Relaxed structures from a DFT study of CH3N(CH2)CH2CHN(CH2)CH3 adsorbed on Co/Si-terminated CoSi(100)

They can include metastable forms and reference structures, such as a clean host or a free molecule. Learned potentials proposed many of the starting structures, and made any amorphous part.

A slab (C6Co48H13N2Si48), relaxed in rev-vdW-DF2 with the first 48 atoms held:
117
Lattice="12.4992 0 0 -3.1248 9.3744 0 0 0 25" pbc="T T F"
Co 0 2.219 6
Co 6.25 2.219 6
Co 3.125 5.344 6
Co 9.374 5.344 6
Co 0 8.469 6
Co 6.25 8.469 6
Si 0.983 0 6.055
Si 7.232 0 6.055
Si 4.107 3.125 6.055
Si 10.357 3.125 6.055
Si 0.983 6.25 6.055
Si 7.232 6.25 6.055
Si 4.687 0.58 6.874
Si 10.937 0.58 6.874
Co 2.468 1.562 6.929
Co 8.718 1.562 6.929
Si 1.562 3.704 6.874
Si 7.812 3.704 6.874
Co -0.657 4.687 6.929
Co 5.593 4.687 6.929
Si -1.562 6.829 6.874
Si 4.687 6.829 6.874
Co 2.468 7.812 6.929
Co 8.718 7.812 6.929
Co 4.687 2.468 8.21
Co 10.937 2.468 8.21
Co 1.562 5.593 8.21
Co 7.812 5.593 8.21
Co -1.562 8.718 8.21
Co 4.687 8.718 8.21
Si 0.58 1.562 8.264
Si 6.829 1.562 8.264
Si 3.704 4.687 8.264
Si 9.954 4.687 8.264
Si 0.58 7.812 8.264
Si 6.829 7.812 8.264
Co 5.344 0 9.139
Co 11.594 0 9.139
Si 3.125 0.983 9.084
Si 9.374 0.983 9.084
Co 2.219 3.125 9.139
Co 8.469 3.125 9.139
Si 0 4.107 9.084
Si 6.25 4.107 9.084
Co -0.906 6.25 9.139
Co 5.344 6.25 9.139
Si 3.125 7.232 9.084
Si 9.374 7.232 9.084
Co 0.011 2.22 10.424
Co 6.261 2.202 10.417
Co 3.135 5.349 10.43
Co 9.382 5.344 10.423
Co 0.018 8.478 10.424
Co 6.271 8.462 10.418
Si 0.986 0.01 10.498
Si 4.106 3.118 10.485
Si 10.353 3.124 10.494
Si 7.236 6.249 10.498
Si 0.986 6.258 10.485
Si 4.116 9.373 10.483
Si 4.706 0.557 11.331
Si 10.939 0.569 11.305
Co 8.742 1.532 11.307
Co 2.458 1.578 11.344
Si 1.566 3.701 11.333
Si 7.812 3.688 11.297
Co 5.607 4.641 11.303
Co -0.658 4.682 11.281
Si -1.564 6.832 11.297
Si 4.718 6.807 11.29
Co 8.744 7.792 11.314
Co 2.478 7.811 11.351
Co 4.694 2.432 12.59
Co 10.992 2.505 12.618
Co 1.597 5.614 12.605
Co 7.848 5.6 12.61
Co 4.754 8.709 12.581
Co -1.494 8.753 12.621
Si 6.843 1.521 12.819
Si 0.608 1.56 12.827
Si 3.72 4.636 12.812
Si 0.614 7.805 12.803
Si 9.973 4.689 12.866
Si 6.872 7.788 12.873
Co 8.449 3.059 13.393
Si 0.022 4.133 13.405
Co -0.925 6.236 13.415
Co 5.354 6.158 13.389
Si 3.276 7.104 13.438
Co 8.463 9.335 13.406
Si 3.159 0.955 13.527
Si 9.471 0.95 13.476
Si 6.331 4.024 13.469
Si 9.467 7.21 13.476
Co 2.354 9.205 13.604
Co 2.167 3.084 13.651
C 6.032 0.429 15.381
C 3.513 0.778 15.442
C 1.369 2.688 15.43
N 1.6 9.276 15.484
H 6.169 1.498 15.555
N 2.705 3.128 15.6
H 1.169 1.64 15.674
H 4.685 2.573 15.787
H 3.673 9.178 15.846
H 2.712 0.221 15.949
H 0.617 3.364 15.855
H 2.126 5.124 15.851
H 0.58 7.464 15.856
H 3.884 4.837 15.951
C 3.712 2.147 16.074
C 2.896 4.441 16.23
H 2.327 7.457 16.245
C 1.407 8.054 16.28
H 3.662 2.108 17.181
H 2.823 4.351 17.329
H 1.175 8.325 17.325

A slab (C6Co48H13N2Si48), relaxed in rev-vdW-DF2 with the first 48 atoms held:
117
Lattice="12.4992 0 0 -3.1248 9.3744 0 0 0 25" pbc="T T F"
Co 0 2.219 6
Co 6.25 2.219 6
Co 3.125 5.344 6
Co 9.374 5.344 6
Co 0 8.469 6
Co 6.25 8.469 6
Si 0.983 0 6.055
Si 7.232 0 6.055
Si 4.107 3.125 6.055
Si 10.357 3.125 6.055
Si 0.983 6.25 6.055
Si 7.232 6.25 6.055
Si 4.687 0.58 6.874
Si 10.937 0.58 6.874
Co 2.468 1.562 6.929
Co 8.718 1.562 6.929
Si 1.562 3.704 6.874
Si 7.812 3.704 6.874
Co -0.657 4.687 6.929
Co 5.593 4.687 6.929
Si -1.562 6.829 6.874
Si 4.687 6.829 6.874
Co 2.468 7.812 6.929
Co 8.718 7.812 6.929
Co 4.687 2.468 8.21
Co 10.937 2.468 8.21
Co 1.562 5.593 8.21
Co 7.812 5.593 8.21
Co -1.562 8.718 8.21
Co 4.687 8.718 8.21
Si 0.58 1.562 8.264
Si 6.829 1.562 8.264
Si 3.704 4.687 8.264
Si 9.954 4.687 8.264
Si 0.58 7.812 8.264
Si 6.829 7.812 8.264
Co 5.344 0 9.139
Co 11.594 0 9.139
Si 3.125 0.983 9.084
Si 9.374 0.983 9.084
Co 2.219 3.125 9.139
Co 8.469 3.125 9.139
Si 0 4.107 9.084
Si 6.25 4.107 9.084
Co -0.906 6.25 9.139
Co 5.344 6.25 9.139
Si 3.125 7.232 9.084
Si 9.374 7.232 9.084
Co 0.013 2.221 10.43
Co 6.28 2.228 10.42
Co 3.132 5.334 10.412
Co 9.378 5.34 10.432
Co 0.008 8.479 10.426
Co 6.267 8.47 10.42
Si 0.979 0.003 10.501
Si 4.117 3.132 10.465
Si 10.358 3.128 10.511
Si 0.977 6.242 10.484
Si 7.226 6.241 10.514
Si 4.119 9.373 10.485
Si 4.721 0.555 11.282
Si 10.945 0.572 11.308
Co 8.749 1.534 11.317
Co 2.477 1.563 11.349
Si 1.567 3.68 11.338
Si 7.824 3.694 11.313
Co -0.654 4.664 11.331
Co 5.609 4.671 11.325
Si -1.572 6.827 11.293
Si 4.696 6.824 11.291
Co 2.478 7.782 11.287
Co 8.719 7.782 11.321
Co 4.748 2.455 12.542
Co 11.018 2.503 12.64
Co 1.578 5.573 12.587
Co -1.514 8.744 12.616
Co 4.727 8.722 12.596
Si 3.719 4.664 12.747
Co 7.825 5.58 12.653
Si 6.87 1.545 12.849
Si 0.618 1.564 12.828
Si 0.631 7.775 12.849
Si 9.976 4.678 12.903
Si 6.839 7.765 12.875
Si 3.285 0.857 13.422
Co 8.462 3.062 13.411
Co -0.936 6.248 13.382
Si 3.192 7.174 13.438
Co 2.249 9.302 13.399
Co 8.456 9.329 13.412
Si 9.477 0.939 13.468
Co 5.28 6.153 13.506
Si 9.445 7.199 13.471
Co 2.403 2.98 13.564
Si 6.264 4.009 13.562
Si 0.047 4.151 13.62
C 3.006 3.793 15.247
H 2.809 4.867 15.343
C 5.373 5.586 15.423
N 1.814 3.027 15.46
C 0.515 3.776 15.492
N 5.548 4.081 15.502
H 4.499 2.284 15.717
H 6.291 6.044 15.824
C 4.302 3.349 15.908
H 0.993 1.185 16.043
H -0.24 3.131 15.963
H 7.562 4.156 16.118
H 0.629 4.695 16.091
H 4.529 5.883 16.067
H 2.755 1.285 16.236
C 1.819 1.845 16.339
H 6.756 2.583 16.386
C 6.626 3.675 16.434
H 4.209 3.501 17.006
H 1.681 2.162 17.388
H 6.377 3.984 17.463

A slab (C6Co48H13N2Si48), relaxed in rev-vdW-DF2 with the first 48 atoms held:
117
Lattice="12.4992 0 0 -3.1248 9.3744 0 0 0 25" pbc="T T F"
Co 0 2.219 6
Co 6.25 2.219 6
Co 3.125 5.344 6
Co 9.374 5.344 6
Co 0 8.469 6
Co 6.25 8.469 6
Si 0.983 0 6.055
Si 7.232 0 6.055
Si 4.107 3.125 6.055
Si 10.357 3.125 6.055
Si 0.983 6.25 6.055
Si 7.232 6.25 6.055
Si 4.687 0.58 6.874
Si 10.937 0.58 6.874
Co 2.468 1.562 6.929
Co 8.718 1.562 6.929
Si 1.562 3.704 6.874
Si 7.812 3.704 6.874
Co -0.657 4.687 6.929
Co 5.593 4.687 6.929
Si -1.562 6.829 6.874
Si 4.687 6.829 6.874
Co 2.468 7.812 6.929
Co 8.718 7.812 6.929
Co 4.687 2.468 8.21
Co 10.937 2.468 8.21
Co 1.562 5.593 8.21
Co 7.812 5.593 8.21
Co -1.562 8.718 8.21
Co 4.687 8.718 8.21
Si 0.58 1.562 8.264
Si 6.829 1.562 8.264
Si 3.704 4.687 8.264
Si 9.954 4.687 8.264
Si 0.58 7.812 8.264
Si 6.829 7.812 8.264
Co 5.344 0 9.139
Co 11.594 0 9.139
Si 3.125 0.983 9.084
Si 9.374 0.983 9.084
Co 2.219 3.125 9.139
Co 8.469 3.125 9.139
Si 0 4.107 9.084
Si 6.25 4.107 9.084
Co -0.906 6.25 9.139
Co 5.344 6.25 9.139
Si 3.125 7.232 9.084
Si 9.374 7.232 9.084
Co 0.014 2.225 10.433
Co 6.256 2.218 10.424
Co 3.145 5.339 10.418
Co 9.384 5.352 10.43
Co 0.015 8.452 10.416
Co 6.261 8.469 10.423
Si 4.112 3.124 10.496
Si 10.36 3.131 10.48
Si 0.991 6.249 10.488
Si 7.234 6.262 10.508
Si -2.142 9.364 10.489
Si 4.104 9.373 10.492
Si 4.687 0.561 11.3
Si 10.943 0.572 11.333
Co 2.485 1.515 11.303
Co 8.717 1.557 11.279
Si 1.603 3.686 11.282
Si 7.804 3.712 11.299
Co -0.65 4.691 11.347
Co 5.615 4.668 11.315
Si -1.551 6.808 11.313
Si 4.69 6.82 11.306
Co 2.497 7.781 11.309
Co 8.711 7.824 11.361
Co 4.72 2.478 12.609
Co 10.969 2.493 12.598
Co 1.632 5.586 12.593
Co 7.865 5.64 12.645
Co -1.542 8.657 12.589
Co 4.742 8.754 12.618
Si 0.6 1.489 12.809
Si 9.961 4.691 12.783
Si 0.616 7.758 12.824
Si 6.855 7.808 12.835
Si 6.844 1.564 12.854
Si 3.745 4.661 12.88
Si 9.394 1.012 13.403
Co 2.217 3.033 13.387
Co 8.44 3.11 13.408
Si 0.146 3.976 13.395
Co 5.331 6.211 13.409
Co 2.202 9.313 13.4
Si 3.206 0.904 13.467
Si 6.336 4.085 13.478
Si 3.222 7.2 13.481
Co -0.825 6.098 13.585
Si 9.448 7.17 13.601
Co 8.42 9.316 13.638
C -1.143 5.194 15.345
C 7.651 8.816 15.405
H 10.384 4.709 15.492
N -1.14 6.604 15.464
C 9.987 7.217 15.532
N 12.023 0.093 15.575
H -1.556 9.162 15.617
H 7.617 7.756 15.678
H 9.917 0 15.794
H 11.164 1.991 15.832
H 0.447 1.946 15.942
H -0.326 4.713 15.896
H 0.192 8.194 15.946
C -2.446 8.656 16.023
H 0.85 6.56 16.107
C 12.019 1.417 16.211
H 9.381 6.597 16.215
C -0.044 7.174 16.273
H -2.406 8.709 17.129
H 11.954 1.309 17.308
H -0.314 7.165 17.343

A slab (C6Co48H13N2Si48), relaxed in rev-vdW-DF2 with the first 48 atoms held:
117
Lattice="12.4992 0 0 -3.1248 9.3744 0 0 0 25" pbc="T T F"
Co 0 2.219 6
Co 6.25 2.219 6
Co 3.125 5.344 6
Co 9.374 5.344 6
Co 0 8.469 6
Co 6.25 8.469 6
Si 0.983 0 6.055
Si 7.232 0 6.055
Si 4.107 3.125 6.055
Si 10.357 3.125 6.055
Si 0.983 6.25 6.055
Si 7.232 6.25 6.055
Si 4.687 0.58 6.874
Si 10.937 0.58 6.874
Co 2.468 1.562 6.929
Co 8.718 1.562 6.929
Si 1.562 3.704 6.874
Si 7.812 3.704 6.874
Co -0.657 4.687 6.929
Co 5.593 4.687 6.929
Si -1.562 6.829 6.874
Si 4.687 6.829 6.874
Co 2.468 7.812 6.929
Co 8.718 7.812 6.929
Co 4.687 2.468 8.21
Co 10.937 2.468 8.21
Co 1.562 5.593 8.21
Co 7.812 5.593 8.21
Co -1.562 8.718 8.21
Co 4.687 8.718 8.21
Si 0.58 1.562 8.264
Si 6.829 1.562 8.264
Si 3.704 4.687 8.264
Si 9.954 4.687 8.264
Si 0.58 7.812 8.264
Si 6.829 7.812 8.264
Co 5.344 0 9.139
Co 11.594 0 9.139
Si 3.125 0.983 9.084
Si 9.374 0.983 9.084
Co 2.219 3.125 9.139
Co 8.469 3.125 9.139
Si 0 4.107 9.084
Si 6.25 4.107 9.084
Co -0.906 6.25 9.139
Co 5.344 6.25 9.139
Si 3.125 7.232 9.084
Si 9.374 7.232 9.084
Co 6.263 2.204 10.425
Co 0.01 2.252 10.437
Co 3.145 5.339 10.41
Co 9.389 5.337 10.43
Co 0.014 8.469 10.414
Co 6.263 8.472 10.425
Si 0.978 0.021 10.47
Si 7.235 0.001 10.491
Si 4.111 3.1 10.5
Si 10.361 3.14 10.522
Si 0.982 6.237 10.486
Si 7.233 6.244 10.491
Si 4.709 0.533 11.346
Si 10.938 0.597 11.308
Co 2.479 1.527 11.308
Co 8.73 1.536 11.322
Si 1.583 3.699 11.289
Si 7.811 3.68 11.305
Co 5.614 4.639 11.306
Si -1.567 6.839 11.305
Si 4.713 6.81 11.287
Co 2.5 7.775 11.3
Co 8.713 7.812 11.28
Co -0.655 4.705 11.431
Co 4.72 2.413 12.61
Co 10.992 2.505 12.649
Co 1.603 5.593 12.588
Co 7.854 5.609 12.609
Co 4.736 8.725 12.609
Co -1.539 8.772 12.558
Si 0.565 7.797 12.703
Si 9.968 4.683 12.828
Si 6.82 1.469 12.89
Si 0.62 1.575 12.901
Si 3.767 4.654 12.851
Si 6.864 7.811 12.856
Co 2.276 3.081 13.338
Co 8.443 3.067 13.412
Co 5.375 6.176 13.381
Si 3.268 7.098 13.418
Si 9.39 7.262 13.41
Co 8.449 9.357 13.421
Si 9.462 0.958 13.477
Si 6.334 4.027 13.464
Co 2.206 9.109 13.537
Si 3.151 0.94 13.597
Si 0.188 4.023 13.599
Co -0.954 6.357 13.562
C -0.462 7.072 15.325
C 3.463 0.537 15.481
C -0.07 4.52 15.471
N -0.943 5.731 15.464
N 1.409 8.847 15.46
H 1.675 6.76 15.613
H -1.245 7.765 15.653
H 3.903 1.446 15.917
H 0.913 4.75 15.912
H 9.787 4.652 15.866
C 0.892 7.489 15.871
H 2.599 0.248 16.104
H 6.079 0.77 16.09
H -0.551 3.744 16.087
H 9.658 6.416 16.1
C 10.314 5.545 16.233
H 3.287 8.411 16.342
C 2.512 9.188 16.395
H 0.795 7.52 16.98
H 10.557 5.419 17.302
H 2.132 9.267 17.432

A slab (C6Co48H13N2Si48), relaxed in rev-vdW-DF2 with the first 48 atoms held:
117
Lattice="12.4992 0 0 -3.1248 9.3744 0 0 0 25" pbc="T T F"
Co 0 2.219 6
Co 6.25 2.219 6
Co 3.125 5.344 6
Co 9.374 5.344 6
Co 0 8.469 6
Co 6.25 8.469 6
Si 0.983 0 6.055
Si 7.232 0 6.055
Si 4.107 3.125 6.055
Si 10.357 3.125 6.055
Si 0.983 6.25 6.055
Si 7.232 6.25 6.055
Si 4.687 0.58 6.874
Si 10.937 0.58 6.874
Co 2.468 1.562 6.929
Co 8.718 1.562 6.929
Si 1.562 3.704 6.874
Si 7.812 3.704 6.874
Co -0.657 4.687 6.929
Co 5.593 4.687 6.929
Si -1.562 6.829 6.874
Si 4.687 6.829 6.874
Co 2.468 7.812 6.929
Co 8.718 7.812 6.929
Co 4.687 2.468 8.21
Co 10.937 2.468 8.21
Co 1.562 5.593 8.21
Co 7.812 5.593 8.21
Co -1.562 8.718 8.21
Co 4.687 8.718 8.21
Si 0.58 1.562 8.264
Si 6.829 1.562 8.264
Si 3.704 4.687 8.264
Si 9.954 4.687 8.264
Si 0.58 7.812 8.264
Si 6.829 7.812 8.264
Co 5.344 0 9.139
Co 11.594 0 9.139
Si 3.125 0.983 9.084
Si 9.374 0.983 9.084
Co 2.219 3.125 9.139
Co 8.469 3.125 9.139
Si 0 4.107 9.084
Si 6.25 4.107 9.084
Co -0.906 6.25 9.139
Co 5.344 6.25 9.139
Si 3.125 7.232 9.084
Si 9.374 7.232 9.084
Co 0.014 2.215 10.425
Co 6.263 2.209 10.42
Co 3.136 5.342 10.424
Co 9.382 5.342 10.424
Co 0.021 8.496 10.43
Co 6.268 8.466 10.418
Si 0.99 0.01 10.502
Si 4.103 3.11 10.503
Si 10.354 3.124 10.488
Si 7.233 6.246 10.497
Si 0.983 6.26 10.476
Si 4.112 9.372 10.487
Si 4.728 0.558 11.316
Si 10.937 0.568 11.302
Co 8.738 1.534 11.309
Si 1.574 3.698 11.319
Si 7.812 3.688 11.307
Co 5.607 4.644 11.306
Co -0.659 4.681 11.289
Si -1.565 6.83 11.3
Si 4.707 6.804 11.295
Co 2.486 7.792 11.315
Co 8.733 7.79 11.31
Co 2.482 1.552 11.423
Co 4.715 2.438 12.608
Co 10.975 2.5 12.606
Co 1.586 5.62 12.577
Co 7.85 5.606 12.614
Co -1.499 8.726 12.602
Co 4.748 8.712 12.583
Si 6.862 1.522 12.834
Si 0.584 1.552 12.774
Si 3.719 4.646 12.832
Si 9.971 4.681 12.848
Si 0.629 7.806 12.858
Si 6.867 7.791 12.863
Co 8.452 3.064 13.412
Si 0.028 4.123 13.422
Co -0.925 6.226 13.417
Co 5.34 6.168 13.396
Si 3.246 7.133 13.446
Co 8.461 9.338 13.409
Si 9.463 0.943 13.482
Si 6.328 4.04 13.481
Si 9.462 7.215 13.479
Co 2.318 9.245 13.506
Si 3.335 0.851 13.617
Co 2.163 3.133 13.57
C 2.643 1.03 15.433
N 1.979 2.362 15.446
C 2.765 3.531 15.391
C 5.691 0.216 15.522
H 1.833 0.288 15.511
H 5.942 1.281 15.639
H 3.839 3.414 15.554
H 0.491 7.517 15.695
H 3.452 8.97 15.717
H 0.002 1.702 15.791
H 2.315 4.404 15.873
C 0.728 2.409 16.221
H 0.304 3.422 16.18
N 1.526 9.248 16.42
C 1.131 7.863 16.54
C 3.624 0.865 16.624
H 2.028 7.227 16.552
H 4.128 1.828 16.806
H 0.935 2.14 17.27
H 3.064 0.605 17.54
H 0.574 7.718 17.479
